Relaxed crystal structures

LiMn4O8 (Cm), relaxed in r2SCAN+U+rVV10:
{"group": "Cm", "cell": {"a": 9.876, "b": 5.675, "c": 5.717, "beta": 122.47}, "sites": [["Li", "2a", 0, 0, 0], ["Mn", "2a", 0.3851, 0, 0.1346], ["Mn", "2a", 0.3814, 0, 0.6271], ["Mn", "4b", 0.1311, 0.2521, 0.6307], ["O", "2a", 0.1256, 0, 0.8426], ["O", "2a", 0.1497, 0, 0.4215], ["O", "2a", 0.6092, 0, 0.8342], ["O", "2a", 0.6388, 0, 0.4255], ["O", "4b", 0.362, 0.2252, 0.8606], ["O", "4b", 0.4031, 0.2229, 0.4071]]}

BaMn2O4 (Pbcm), relaxed in r2SCAN+U+rVV10:
{"group": "Pbcm", "cell": {"a": 3.469, "b": 10.521, "c": 10.022}, "sites": [["Ba", "4d", 0.6876, 0.3423, 0.25], ["Mn", "8e", 0.2089, 0.1011, 0.0693], ["O", "4c", 0.4657, 0.25, 0], ["O", "4d", 0.2066, 0.1554, 0.25], ["O", "8e", 0.2128, 0.4834, 0.0981]]}

KMnO2 (Pmma), relaxed in r2SCAN+U+rVV10:
{"group": "Pmma", "cell": {"a": 10.219, "b": 2.896, "c": 6.969}, "sites": [["Mn", "2a", 0, 0, 0], ["Mn", "2f", 0.25, 0.5, 0.2238], ["K", "2c", 0, 0, 0.5], ["K", "2f", 0.25, 0.5, 0.7344], ["O", "4j", 0.0045, 0.5, 0.1829], ["O", "2e", 0.25, 0, 0.0399], ["O", "2e", 0.25, 0, 0.4079]]}
